Relaxed point defects in Cu2CdSiS4 (Pmn21)

Each is one defect in a periodic cell, named by the atoms that it adds and removes. Nearby atoms may have rearranged, and its site needn't be the most stable one. Unless it was free, the lattice is the bulk crystal's, which may come from another functional.

Cd in place of one S atom (Cd9Cu16S31Si8, charge -1, atomic moments summing to 0.5 μB), loosely relaxed in r2SCAN:
64
Lattice="7.6106 6.4405 -6.239 7.6106 -6.4405 -6.239 -7.6106 6.4405 -6.239" pbc="T T T"
S 7.611 4.594 -16.652
S 5.474 7.468 -16.551
Cu 5.675 5.336 -15.687
S 3.786 1.874 -13.515
S 11.435 1.872 -13.516
S 3.834 8.38 -13.506
S 5.875 5.24 -13.407
S 1.713 5.449 -13.268
S 7.609 2.283 -13.039
Cu 1.807 1.175 -12.577
Cu 13.414 1.174 -12.574
Cu 9.542 1.178 -12.451
Si 7.61 4.346 -12.523
Cu 1.921 7.616 -12.486
Cu 5.676 1.178 -12.449
Cd 3.745 4.155 -12.446
Cu 5.319 7.137 -12.391
S -0.001 4.395 -10.395
S 7.61 4.597 -10.401
S 2.137 1.026 -10.315
S 7.61 -1.423 -10.238
S 5.47 1.093 -10.176
S 9.75 1.094 -10.178
S -2.044 7.483 -10.204
S 2.041 7.482 -10.205
S 5.446 7.461 -10.183
S 3.812 -2.333 -9.981
S 11.407 -2.331 -9.981
S 3.757 4.162 -9.918
Cu 1.935 -1.104 -9.446
Si 3.748 2.078 -9.427
Si 11.472 2.079 -9.427
Cd 7.61 2.239 -9.4
Cu 5.69 5.311 -9.368
Si -3.75 8.486 -9.402
Si 3.748 8.485 -9.402
Cu 5.596 -1.082 -9.282
Cu 9.624 -1.079 -9.28
Cu -1.807 5.33 -9.344
Cu 1.804 5.329 -9.344
Cd -0.001 8.732 -9.342
Cd 0.001 2.016 -9.124
S 3.776 1.94 -7.267
S 1.734 -1.201 -7.167
S 7.609 -4.055 -7.063
S -5.917 5.417 -7.1
S 5.914 5.417 -7.1
S -1.682 5.515 -7.062
S 1.678 5.515 -7.063
S 5.894 -0.993 -7.03
S 7.609 2.329 -6.852
Cd -0.001 1.984 -6.503
Si 7.609 -2.058 -6.282
Cd -3.745 4.3 -6.286
Cd 3.741 4.3 -6.287
Si 7.609 4.395 -6.304
Cd 3.863 -2.289 -6.206
Cu 2.291 0.698 -6.153
Cu 5.687 1.173 -6.247
Si -0.002 4.479 -6.111
S 2.163 1.02 -3.944
S 3.851 -2.278 -3.678
Cd 0 2.496 -3.493
Cu 1.919 -1.128 -3.127

Cd in place of one S atom (Cd9Cu16S31Si8, charge -3, atomic moments summing to 0.6 μB), loosely relaxed in r2SCAN:
64
Lattice="7.6106 6.4405 -6.239 7.6106 -6.4405 -6.239 -7.6106 6.4405 -6.239" pbc="T T T"
S 7.613 4.303 -16.593
S 5.489 7.387 -16.483
Cu 5.788 5.261 -15.639
S 3.756 1.898 -13.512
S 11.473 1.898 -13.512
S 3.851 8.319 -13.548
S 1.689 5.459 -13.442
S 5.917 5.384 -13.338
S 7.611 2.31 -13.02
Cd 3.735 4.255 -12.616
Cu 1.912 7.576 -12.583
Cu 13.404 1.148 -12.51
Cu 1.823 1.152 -12.512
Cu 5.688 1.157 -12.501
Cu 9.537 1.162 -12.503
Si 7.614 4.377 -12.516
Si 0.002 10.817 -12.46
Si 0.001 4.498 -12.399
Cu 5.674 7.506 -12.435
S 7.614 -1.758 -10.679
S 7.616 4.621 -10.375
S -2.326 7.546 -10.335
S 2.336 7.544 -10.336
S 2.129 0.947 -10.246
S 5.526 1.074 -10.212
S 9.701 1.073 -10.214
S 3.831 4.075 -10.068
S 5.638 7.512 -10.148
S 3.863 -2.277 -9.884
S 11.362 -2.276 -9.882
Cd 0.003 4.811 -9.826
Cu 5.818 -1.119 -9.462
Cu 9.406 -1.118 -9.458
Cu 1.827 -1.178 -9.4
Si 3.78 2.01 -9.443
Si 11.448 2.008 -9.443
Cd 7.614 2.282 -9.392
Cu 5.646 5.33 -9.368
Si 3.93 8.534 -9.41
Cd 0.003 2.255 -9.261
Cu -2.531 5.618 -9.128
Cu 2.535 5.617 -9.128
Cd 0.005 7.412 -9.023
S 3.766 1.88 -7.309
S 5.925 -0.98 -7.206
S 1.699 -1.055 -7.099
S -5.946 5.411 -7.083
S 5.95 5.409 -7.083
S -2.016 5.434 -6.971
S 2.022 5.438 -6.97
S 7.612 -4.038 -6.884
S 7.613 2.322 -6.864
S 0.001 2.139 -6.658
Si 0.003 4.344 -6.74
Cd 3.88 -2.185 -6.379
Cu 5.704 1.134 -6.343
Cu 1.941 1.069 -6.198
Cd -3.966 4.143 -6.149
Cd 3.968 4.144 -6.147
S 1.98 1.073 -3.911
S 3.787 -2.367 -3.831
Si 3.689 2.094 -3.172
Cd 0.003 2.543 -3.169
Cu 1.976 -1.107 -3.129

Cd in place of one Si atom (Cd9Cu16S32Si7, charge -2), loosely relaxed in r2SCAN:
64
Lattice="7.6106 6.4405 -6.239 7.6106 -6.4405 -6.239 -7.6106 6.4405 -6.239" pbc="T T T"
S 7.61 4.566 -16.64
S 5.483 7.459 -16.462
Cu 5.684 5.3 -15.639
S 3.736 1.938 -13.528
S 11.479 1.934 -13.526
S 3.81 8.299 -13.507
S 5.895 5.309 -13.365
S 1.707 5.457 -13.214
S 7.606 2.276 -13.043
Cu 1.879 1.12 -12.491
Cu 13.339 1.121 -12.489
Cu 5.646 1.176 -12.482
Cu 9.558 1.175 -12.487
Cd 3.792 4.208 -12.484
Si 7.608 4.346 -12.536
Si -0.001 4.404 -12.458
Cu 5.68 7.453 -12.491
Cu 1.879 7.648 -12.489
S 7.61 4.572 -10.4
S -0.001 4.569 -10.325
S 2.124 1.019 -10.224
S 5.504 1.017 -10.2
S 9.714 1.017 -10.202
S -2.106 7.537 -10.228
S 2.104 7.537 -10.231
S 5.493 7.454 -10.217
S 3.828 -2.305 -9.972
S 11.39 -2.304 -9.973
S 7.609 -1.864 -10.034
S 3.825 4.098 -9.971
Cu 1.925 -1.138 -9.397
Si 3.812 2.038 -9.401
Si 11.406 2.038 -9.401
Cd 7.609 2.223 -9.421
Cu 5.696 5.312 -9.366
Cu -1.966 5.366 -9.424
Cu 1.962 5.369 -9.424
Si 3.821 8.518 -9.415
Cd -0.002 2.209 -9.339
Cd -0.001 8.677 -9.34
Cu 5.666 -1.101 -9.244
Cu 9.552 -1.101 -9.245
S 3.8 1.861 -7.268
S -1.956 5.574 -7.2
S 1.952 5.571 -7.201
S 1.712 -1.132 -7.123
S -5.921 5.417 -7.092
S 5.918 5.418 -7.093
S 5.901 -0.983 -6.976
S -0.001 1.957 -6.91
S 7.608 2.353 -6.876
S 7.609 -4.1 -6.795
Cu 1.931 1.015 -6.253
Cd -3.774 4.224 -6.285
Cd 3.769 4.227 -6.285
Cd -0.003 4.355 -6.265
Si 7.608 4.41 -6.3
Cd 3.816 -2.236 -6.246
Cu 5.729 1.205 -6.247
S 2.113 1.013 -3.978
S 3.783 -2.342 -3.733
Si 3.786 2.078 -3.178
Cu 1.913 -1.128 -3.125
Cd -0.002 2.238 -3.135

Cd in place of one Si atom (Cd9Cu16S32Si7, charge -1, atomic moments summing to 0.9 μB), loosely relaxed in r2SCAN:
64
Lattice="7.6106 6.4405 -6.239 7.6106 -6.4405 -6.239 -7.6106 6.4405 -6.239" pbc="T T T"
S 7.61 4.571 -16.636
S 5.485 7.454 -16.461
Cu 5.672 5.287 -15.647
S 3.736 1.931 -13.524
S 11.48 1.929 -13.523
S 3.818 8.305 -13.502
S 5.897 5.308 -13.368
S 1.705 5.464 -13.212
S 7.607 2.279 -13.042
Cu 1.877 1.12 -12.492
Cu 13.341 1.121 -12.49
Cu 5.648 1.174 -12.504
Cu 9.564 1.174 -12.505
Cd 3.793 4.204 -12.483
Si 7.609 4.347 -12.533
Si -0.002 4.406 -12.461
Cu 5.686 7.449 -12.492
Cu 1.885 7.656 -12.487
S 7.61 4.576 -10.397
S -0.001 4.579 -10.325
S 2.122 1.014 -10.223
S 5.503 1.024 -10.208
S 9.714 1.023 -10.208
S -2.105 7.537 -10.224
S 2.102 7.537 -10.227
S 5.496 7.452 -10.213
S 3.838 -2.309 -9.982
S 11.379 -2.309 -9.982
S 7.609 -1.857 -10.014
S 3.82 4.097 -9.966
Cu 1.937 -1.15 -9.407
Si 3.806 2.036 -9.4
Si 11.411 2.035 -9.4
Cd -0.002 2.202 -9.351
Cd 7.609 2.228 -9.417
Cu 5.694 5.306 -9.37
Cu -1.96 5.362 -9.418
Cu 1.956 5.364 -9.417
Si 3.822 8.514 -9.414
Cd -0.002 8.685 -9.338
Cu 5.659 -1.093 -9.246
Cu 9.559 -1.094 -9.246
S 3.79 1.866 -7.263
S -1.942 5.572 -7.202
S 1.937 5.571 -7.201
S 1.71 -1.132 -7.128
S -5.923 5.42 -7.094
S 5.92 5.421 -7.096
S 5.902 -0.976 -6.973
S -0.001 1.959 -6.913
S 7.608 2.352 -6.871
S 7.609 -4.099 -6.786
Cu 1.922 1.01 -6.253
Cd -3.784 4.235 -6.298
Cd 3.78 4.237 -6.297
Si 7.608 4.41 -6.296
Cd 3.815 -2.238 -6.245
Cu 5.721 1.215 -6.246
Cd -0.003 4.344 -6.243
S 2.11 1.011 -3.974
S 3.786 -2.344 -3.727
Si 3.784 2.074 -3.176
Cu 1.914 -1.133 -3.128
Cd -0.002 2.23 -3.122

Si in place of one S atom (Cd8Cu16S31Si9, charge -2), loosely relaxed in r2SCAN:
64
Lattice="7.6106 6.4405 -6.239 7.6106 -6.4405 -6.239 -7.6106 6.4405 -6.239" pbc="T T T"
S 7.61 4.595 -16.602
S 5.499 7.48 -16.496
Cu 5.674 5.349 -15.612
S 3.805 1.901 -13.481
S 11.419 1.9 -13.48
S 3.719 8.281 -13.522
S 1.699 5.395 -13.314
S 5.881 5.403 -13.328
S 7.611 2.373 -13.043
Cu 1.845 1.138 -12.533
Cu 13.377 1.133 -12.532
Cu 5.72 1.187 -12.468
Cu 9.503 1.189 -12.469
Cd 3.804 4.214 -12.467
Si 7.608 4.445 -12.512
Cu 1.833 7.535 -12.471
Cu 5.631 7.61 -12.476
S 7.611 -1.705 -10.354
S -0.002 4.478 -10.434
S 7.61 4.62 -10.367
S 2.113 1.038 -10.259
S 5.517 1.056 -10.203
S 9.704 1.054 -10.204
S 5.396 7.395 -10.152
S -2.049 7.487 -10.189
S 2.05 7.487 -10.192
S 3.803 -2.339 -9.969
S 11.416 -2.339 -9.969
S 3.776 4.109 -9.935
Cu 1.933 -1.09 -9.368
Si 3.789 2.031 -9.414
Si 11.432 2.03 -9.415
Cd 7.611 2.272 -9.381
Cu -1.865 5.315 -9.369
Cu 1.859 5.317 -9.369
Si -3.766 8.479 -9.372
Si 3.766 8.479 -9.371
Cu 5.67 -1.111 -9.349
Cu 9.55 -1.11 -9.346
Cu 5.667 5.269 -9.303
Cd 0.001 8.723 -9.335
Cd 0.001 2.227 -9.089
S 3.894 1.839 -7.283
S 1.725 -1.035 -7.085
S 5.909 -1.046 -7.076
S -1.688 5.523 -7.096
S 1.682 5.525 -7.096
S 7.609 -4.127 -7.047
S -5.881 5.374 -7.037
S 5.874 5.371 -7.038
S 7.61 2.341 -6.836
Si -0.002 2.176 -6.634
Si 7.609 -2.12 -6.317
Cd -3.646 4.157 -6.287
Cd 3.636 4.153 -6.287
Si -0.002 4.365 -6.293
Si 7.608 4.401 -6.261
Cd 3.803 -2.227 -6.229
Cu 5.779 1.092 -6.229
Cu 1.979 1.176 -6.237
S 2.214 0.955 -3.914
S 3.83 -2.332 -3.696
Cd 0 2.264 -3.572
Cu 1.94 -1.169 -3.062

Si in place of one S atom (Cd8Cu16S31Si9, charge -1, atomic moments summing to 0.6 μB), loosely relaxed in r2SCAN:
64
Lattice="7.6106 6.4405 -6.239 7.6106 -6.4405 -6.239 -7.6106 6.4405 -6.239" pbc="T T T"
S 7.611 4.581 -16.613
S 5.506 7.479 -16.493
Cu 5.675 5.337 -15.635
S 3.802 1.879 -13.496
S 11.419 1.878 -13.497
S 3.83 8.316 -13.498
S 5.887 5.334 -13.351
S 1.709 5.43 -13.321
S 7.609 2.314 -13.053
Cu 1.852 1.155 -12.523
Cu 5.706 1.153 -12.46
Cu 9.514 1.155 -12.461
Cu 13.368 1.153 -12.522
Cd 3.774 4.186 -12.468
Si 7.609 4.379 -12.518
Cu 1.909 7.584 -12.49
Cu 5.679 7.444 -12.445
S 7.61 -1.721 -10.354
S 0 4.55 -10.425
S 7.61 4.593 -10.383
S 2.103 1.037 -10.255
S 5.497 1.061 -10.186
S 9.722 1.061 -10.187
S 5.468 7.44 -10.153
S -2.084 7.485 -10.203
S 2.083 7.486 -10.205
S 3.813 -2.329 -9.969
S 11.406 -2.33 -9.969
S 3.784 4.123 -9.935
Cu 1.935 -1.103 -9.393
Cu 5.671 -1.104 -9.351
Si 3.768 2.045 -9.408
Si 11.451 2.045 -9.408
Cd 7.61 2.254 -9.378
Cu -1.88 5.328 -9.359
Cu 1.878 5.331 -9.358
Si 3.785 8.491 -9.388
Cd -0.001 8.695 -9.355
Cu 9.549 -1.103 -9.349
Cu 5.684 5.288 -9.335
Cd -0.001 2.27 -9.188
S 3.78 1.875 -7.258
S 1.721 -1.106 -7.11
S 5.898 -1.011 -7.083
S -5.909 5.404 -7.064
S 5.907 5.403 -7.066
S -1.691 5.479 -7.085
S 1.688 5.48 -7.084
S 7.609 -4.086 -6.955
S 7.609 2.322 -6.829
Si -0.001 2.147 -6.725
Si 7.609 -2.046 -6.302
Cd -3.739 4.227 -6.282
Cd 3.736 4.228 -6.282
Si -0.001 4.362 -6.28
Si 7.61 4.389 -6.268
Cd 3.834 -2.255 -6.229
Cu 1.93 1.005 -6.206
Cu 5.7 1.142 -6.249
S 2.141 1 -3.916
S 3.824 -2.318 -3.695
Cd -0.001 2.329 -3.337
Cu 1.925 -1.151 -3.095
Si 3.824 2.05 -3.149

Si in place of one Cu atom (Cd8Cu15S32Si9, charge +3), loosely relaxed in r2SCAN:
64
Lattice="7.6106 6.4405 -6.239 7.6106 -6.4405 -6.239 -7.6106 6.4405 -6.239" pbc="T T T"
S 7.576 4.588 -16.597
S 5.467 7.457 -16.468
Cu 5.671 5.329 -15.592
S 11.445 1.888 -13.483
S 3.777 8.292 -13.511
S 3.714 1.864 -13.428
S 1.736 5.408 -13.327
S 5.931 5.444 -13.334
S 7.581 2.33 -13.065
Si 1.892 1.092 -12.532
Cu 5.696 1.133 -12.463
Cu 13.345 1.072 -12.505
Cu 9.506 1.152 -12.486
Si 0.072 4.447 -12.454
Si 7.614 4.401 -12.517
Cu 1.882 7.568 -12.463
Cu 5.702 7.59 -12.481
Cd 3.866 4.366 -12.436
S 7.615 -1.858 -10.375
S 7.619 4.593 -10.376
S 2.081 1.04 -10.345
S 0.053 4.578 -10.342
S 5.531 1 -10.207
S 9.696 1.019 -10.208
S -2.121 7.462 -10.191
S 2.093 7.485 -10.191
S 5.465 7.453 -10.208
S 3.8 -2.306 -9.946
S 11.407 -2.341 -9.913
S 3.809 4.127 -9.938
Cu 1.893 -1.144 -9.395
Cu 9.526 -1.125 -9.367
Si 11.381 2.05 -9.408
Si 3.9 2.082 -9.427
Cd 7.632 2.261 -9.399
Cu -1.902 5.304 -9.372
Cu 5.705 5.315 -9.367
Si 3.79 8.501 -9.378
Cd 0.004 8.678 -9.358
Cu 5.702 -1.155 -9.345
Cd -0.182 2.288 -9.324
Cu 1.946 5.355 -9.324
S 3.801 1.805 -7.317
S 5.951 -1.118 -7.072
S 1.699 -1.03 -7.122
S -1.669 5.446 -7.105
S 1.734 5.432 -7.063
S 5.867 5.386 -7.091
S -5.89 5.493 -7.048
S 7.705 -4.224 -6.838
S -0.006 2.345 -6.827
S 7.633 2.357 -6.84
Cu 1.864 1.117 -6.303
Cu 5.738 1.073 -6.266
Si 0.03 4.425 -6.279
Cd 3.768 -2.236 -6.226
Cd -3.598 4.096 -6.211
Cd 3.761 4.141 -6.247
Si 7.506 4.38 -6.22
S 2.072 1.004 -4.009
S 3.807 -2.312 -3.686
Si 3.756 2.029 -3.257
Cd -0.051 2.223 -3.298
Cu 1.934 -1.104 -3.117

Si in place of one Cu atom (Cd8Cu15S32Si9, charge +2, atomic moments summing to 0.6 μB), relaxed in r2SCAN:
64
Lattice="7.6106 6.4405 -6.239 7.6106 -6.4405 -6.239 -7.6106 6.4405 -6.239" pbc="T T T"
S 7.621 4.592 -16.632
S 5.506 7.447 -16.468
Cu 5.7 5.309 -15.609
S 11.424 1.873 -13.493
S 3.796 8.246 -13.534
S 3.679 1.82 -13.409
S 1.714 5.428 -13.33
S 5.91 5.411 -13.336
S 7.565 2.316 -13.074
Si 1.771 0.972 -12.533
Cu 9.486 1.148 -12.499
Cu 13.352 1.123 -12.502
Si 7.605 4.387 -12.526
Cu 1.883 7.572 -12.477
Cu 5.718 7.569 -12.486
Cu 5.671 1.127 -12.447
Cd 3.819 4.304 -12.447
S 7.613 -1.841 -10.383
S 0.03 4.602 -10.368
S 7.616 4.576 -10.39
S 5.525 1.037 -10.18
S 9.714 1.019 -10.226
S 2.13 1.066 -10.247
S 2.096 7.49 -10.204
S 5.477 7.457 -10.213
S -2.137 7.476 -10.148
S 3.817 -2.313 -9.942
S 11.405 -2.347 -9.89
S 3.815 4.151 -9.931
Cu 1.922 -1.12 -9.387
Cu 9.524 -1.12 -9.366
Si 11.412 2.032 -9.425
Si 3.881 2.106 -9.375
Cd 7.65 2.249 -9.385
Cd -0.101 2.286 -9.362
Cu -1.902 5.31 -9.365
Cu 5.717 5.32 -9.361
Si 3.796 8.495 -9.386
Cd 0.006 8.695 -9.371
Cu 5.699 -1.12 -9.348
Cu 1.931 5.354 -9.337
S 3.775 1.889 -7.255
S 1.693 -1.033 -7.11
S 5.897 -0.981 -7.072
S -5.792 5.215 -7.132
S -1.673 5.438 -7.098
S 1.735 5.424 -7.069
S 5.953 5.423 -7.092
S 7.578 -4.036 -6.884
S -0.008 2.342 -6.838
S 7.593 2.297 -6.83
Cd 3.793 -2.237 -6.268
Si 7.608 -1.937 -6.257
Cu 1.859 1.112 -6.265
Si 7.592 4.341 -6.268
Si 0.029 4.418 -6.282
Cu 5.676 1.156 -6.197
Cd -3.581 4.041 -6.207
Cd 3.826 4.231 -6.222
S 2.053 0.994 -3.967
S 3.847 -2.339 -3.73
Cd -0.056 2.258 -3.254
Cu 1.953 -1.173 -3.17
Si 3.736 2.021 -3.19

Si in place of one Cd atom (Cd7Cu16S32Si9, charge +2), loosely relaxed in r2SCAN:
64
Lattice="7.6106 6.4405 -6.239 7.6106 -6.4405 -6.239 -7.6106 6.4405 -6.239" pbc="T T T"
S 7.611 4.526 -16.636
S 5.802 7.619 -16.339
Cu 5.751 5.345 -15.607
Si 3.859 8.568 -15.577
S 3.763 1.835 -13.494
S 11.463 1.834 -13.494
S 3.836 8.318 -13.471
S 1.692 5.387 -13.284
S 5.921 5.402 -13.32
S 7.611 2.307 -13.041
Cu 5.696 1.144 -12.477
Cu 9.528 1.148 -12.477
Cd 3.834 4.17 -12.516
Si 7.612 4.378 -12.496
Cu 1.891 7.568 -12.483
Cu 5.795 7.575 -12.536
Cu 1.832 1.11 -12.425
Cu 13.394 1.109 -12.421
S 7.612 -1.895 -10.449
S 7.612 4.527 -10.356
S 0.003 4.32 -10.272
S 5.505 7.484 -10.257
S 5.35 1.01 -10.21
S 9.872 1.008 -10.212
S -2.088 7.451 -10.202
S 2.092 7.451 -10.205
S 1.816 1.173 -10.107
S 3.801 4.152 -9.957
S 3.779 -2.308 -9.915
S 11.443 -2.309 -9.916
Cu 1.858 -1.089 -9.368
Cu 5.708 -1.13 -9.361
Cu 9.513 -1.13 -9.358
Cd 7.613 2.16 -9.439
Si 0.007 2.311 -9.413
Cu -1.883 5.297 -9.37
Cu 1.884 5.299 -9.369
Cu 5.718 5.351 -9.363
Si 3.803 8.481 -9.396
Si 3.752 2.129 -9.337
Cd 0.002 8.663 -9.345
S 3.781 1.878 -7.231
S 0.002 2.347 -7.179
S 1.693 -1.04 -7.079
S -5.907 5.411 -7.07
S -1.727 5.432 -7.097
S 1.729 5.434 -7.096
S 5.911 5.412 -7.071
S 5.92 -1.053 -7.048
S 7.612 -4.157 -6.902
S 7.612 2.297 -6.885
Si 0.002 4.472 -6.354
Cd 3.779 -2.272 -6.277
Si 7.611 -2.125 -6.338
Cu 1.825 1.132 -6.296
Si 7.612 4.361 -6.297
Cu 5.725 1.125 -6.241
Cd -3.822 4.213 -6.213
Cd 3.824 4.213 -6.215
S 2.109 1.044 -4.017
S 3.812 -2.289 -3.716
Si 3.812 2.041 -3.157
Cd 0.001 2.208 -3.2
Cu 1.894 -1.087 -3.122

Si in place of one Cd atom (Cd7Cu16S32Si9, charge +1, atomic moments summing to 0.6 μB), relaxed in r2SCAN:
64
Lattice="7.6106 6.4405 -6.239 7.6106 -6.4405 -6.239 -7.6106 6.4405 -6.239" pbc="T T T"
S 7.613 4.587 -16.62
S 5.541 7.572 -16.397
Cu 5.719 5.386 -15.611
S 3.792 1.853 -13.503
S 11.434 1.853 -13.503
S 3.794 8.314 -13.487
S 1.687 5.373 -13.276
S 5.916 5.431 -13.324
S 7.611 2.332 -13.067
Cu 5.716 1.134 -12.478
Cu 9.508 1.136 -12.48
Cd 3.839 4.185 -12.502
Si 7.612 4.403 -12.518
Cu 1.88 7.556 -12.472
Cu 5.773 7.612 -12.539
Cu 1.884 1.12 -12.438
Cu 13.342 1.118 -12.436
S 7.613 -1.916 -10.431
S 7.613 4.578 -10.382
S 0.002 4.286 -10.266
S 5.501 7.498 -10.253
S 5.502 1.013 -10.196
S 9.722 1.014 -10.198
S 2.073 1.133 -10.16
S -2.083 7.436 -10.192
S 2.086 7.437 -10.195
S 3.833 4.144 -9.951
S 3.778 -2.312 -9.931
S 11.446 -2.312 -9.931
Si 0.002 2.159 -9.454
Cu 5.712 -1.152 -9.353
Cu 1.895 -1.051 -9.371
Cu 9.512 -1.149 -9.352
Si 3.854 2.092 -9.373
Si 11.371 2.091 -9.372
Cd 7.612 2.24 -9.388
Cu -1.88 5.259 -9.364
Cu 1.883 5.262 -9.364
Cu 5.719 5.364 -9.367
Si 3.792 8.484 -9.402
Cd 0.002 8.697 -9.374
S 3.821 1.873 -7.249
S 1.698 -1.009 -7.085
S 0.002 2.366 -7.127
S -5.907 5.419 -7.079
S -1.72 5.423 -7.089
S 1.724 5.423 -7.088
S 5.911 5.418 -7.08
S 5.926 -1.068 -7.038
S 7.612 -4.176 -6.854
S 7.611 2.326 -6.838
Cd 3.774 -2.256 -6.263
Si 7.612 -2.136 -6.283
Cu 1.842 1.172 -6.3
Si 0.002 4.434 -6.337
Si 7.612 4.393 -6.279
Cu 5.733 1.114 -6.231
Cd -3.82 4.203 -6.235
Cd 3.823 4.203 -6.236
S 2.113 1.058 -4.014
S 3.78 -2.297 -3.711
Si 3.822 2.044 -3.163
Cd 0.002 2.204 -3.157
Cu 1.895 -1.075 -3.126

Cd in place of one Cu atom (Cd21Cu39S80Si20, charge +1), relaxed in r2SCAN:
160
Lattice="15.2213 0 0 7.6106 -6.4405 -12.478 7.6106 12.881 -6.239" pbc="T T T"
S 15.226 4.562 -16.631
S 22.829 4.57 -16.628
S 28.331 7.446 -16.439
S 20.711 7.458 -16.416
S 24.927 7.456 -16.435
S 19.027 4.119 -16.192
S 26.637 4.124 -16.198
S 17.286 7.465 -16.234
Si 19.024 2.042 -15.632
Si 26.641 2.053 -15.639
Cd 15.226 2.222 -15.597
Cd 22.834 2.24 -15.612
Cu 17.133 5.231 -15.558
Cu 13.309 5.285 -15.603
Cu 20.919 5.293 -15.597
Cu 24.745 5.294 -15.605
S 11.419 1.879 -13.504
S 19.022 1.887 -13.499
S 19.046 8.342 -13.457
S 26.642 8.312 -13.509
S 13.555 -0.987 -13.34
S 16.931 -1.008 -13.324
S 21.111 -0.973 -13.329
S 24.527 -1.011 -13.339
S 13.529 5.419 -13.325
S 16.933 5.417 -13.294
S 21.135 5.426 -13.322
S 24.537 5.422 -13.327
S 22.652 -4.04 -13.164
S 15.239 -4.117 -13.076
S 15.229 2.322 -13.063
S 22.827 2.324 -13.074
S 22.831 8.753 -13.075
S 15.224 8.761 -13.038
Cu 20.878 -5.369 -12.467
Cd 9.483 -5.333 -12.5
Cu 17.12 -5.303 -12.467
Cd 19.021 -2.226 -12.502
Cd 11.455 -2.088 -12.469
Si 15.239 -2.043 -12.523
Si 22.803 -1.978 -12.528
Cu 9.503 1.15 -12.486
Cu 17.121 1.146 -12.462
Cu 13.33 1.161 -12.464
Cu 20.933 1.167 -12.46
Cd 11.42 4.216 -12.501
Cd 19.045 4.213 -12.482
Si 15.224 4.392 -12.511
Si 22.837 4.397 -12.524
Cu 13.324 7.569 -12.471
Cu 17.124 7.583 -12.459
Cu 24.727 7.579 -12.486
Cu 13.389 -5.334 -12.433
Cu 20.948 7.571 -12.45
S 7.622 -1.86 -10.396
S 15.22 -1.876 -10.388
S 15.218 4.557 -10.377
S 22.832 4.568 -10.39
S 9.713 1.03 -10.208
S 13.119 1.021 -10.197
S 17.325 1.018 -10.19
S 20.728 1.02 -10.191
S 9.715 7.454 -10.211
S 13.124 7.452 -10.201
S 17.325 7.459 -10.189
S 20.728 7.457 -10.185
S 19.026 -2.327 -9.959
S 11.416 4.122 -9.96
S 11.443 10.544 -9.97
S 11.401 -2.312 -9.94
S 19.024 4.115 -9.944
S 19.028 10.557 -9.941
Si 19.015 -4.398 -9.403
Cd 15.227 -4.204 -9.374
Cu 13.308 -1.141 -9.372
Cu 17.139 -1.143 -9.363
Cu 20.917 -1.148 -9.369
Si 19.025 2.043 -9.391
Si 11.417 2.052 -9.406
Cd 7.611 2.24 -9.378
Cd 15.224 2.225 -9.369
Cu 9.524 5.295 -9.372
Cu 13.305 5.294 -9.368
Cu 17.135 5.297 -9.367
Cu 20.918 5.292 -9.372
Si 11.419 8.47 -9.415
Si 19.027 8.484 -9.391
Cd 15.221 8.671 -9.375
Cd 22.838 8.658 -9.384
Si 11.444 -4.365 -9.341
Cd 7.5 -4.146 -9.311
Cu 9.522 -1.108 -9.345
S 11.419 1.873 -7.271
S 19.025 1.87 -7.253
S 11.404 8.257 -7.28
S 19.031 8.315 -7.254
S 9.354 11.633 -7.152
S 5.914 -1.027 -7.087
S 9.312 -1.011 -7.073
S 13.53 -1.018 -7.093
S 16.926 -1.019 -7.081
S 9.314 5.399 -7.092
S 13.521 5.42 -7.091
S 16.918 5.435 -7.089
S 21.138 5.403 -7.095
S 21.156 11.833 -7.094
S 13.529 11.865 -7.089
S 16.929 11.867 -7.079
S 7.617 2.309 -6.838
S 15.233 2.32 -6.822
S 7.589 8.698 -6.83
S 15.22 8.76 -6.831
Cd 19.029 -2.235 -6.275
Si 15.225 -2.054 -6.294
Si 7.614 -2.039 -6.268
Cu 5.727 1.133 -6.256
Cu 13.333 1.139 -6.252
Cd 11.42 4.204 -6.266
Cd 19.023 4.219 -6.301
Si 7.614 4.379 -6.287
Si 15.223 4.401 -6.296
Cd 19.022 10.645 -6.259
Si 7.589 10.751 -6.275
Si 15.234 10.831 -6.284
Cd 11.423 -2.189 -6.236
Cu 9.512 1.148 -6.233
Cu 17.121 1.13 -6.208
Cu 9.495 7.537 -6.236
Cu 20.918 7.533 -6.227
Cu 13.331 7.57 -6.238
Cu 17.118 7.587 -6.234
Cd 11.536 10.536 -6.236
S 15.215 -1.887 -4.156
S 7.615 4.565 -4.151
S 15.219 4.597 -4.157
S 7.618 -1.873 -4.136
S 5.517 1.02 -3.978
S 9.712 1.014 -3.959
S 13.099 1.001 -3.973
S 5.511 7.465 -3.956
S 9.713 7.46 -3.959
S 13.117 7.471 -3.961
S 17.326 7.471 -3.96
S 17.332 1.018 -3.919
S 3.804 4.142 -3.748
S 11.418 4.117 -3.721
Cd 15.187 2.251 -3.26
Cu 17.151 -1.181 -3.203
Si 11.408 2.047 -3.168
Si 3.836 2.079 -3.216
Cu 13.309 -1.152 -3.132
Cu 5.702 -1.14 -3.131
Cu 9.532 -1.143 -3.119
Cd 7.623 2.24 -3.141
Cu 5.702 5.302 -3.138
Cu 9.53 5.297 -3.127
Cu 13.297 5.308 -3.133
Cu 17.137 5.313 -3.142
S 3.972 2.007 -1.06
S 11.403 1.884 -1.03
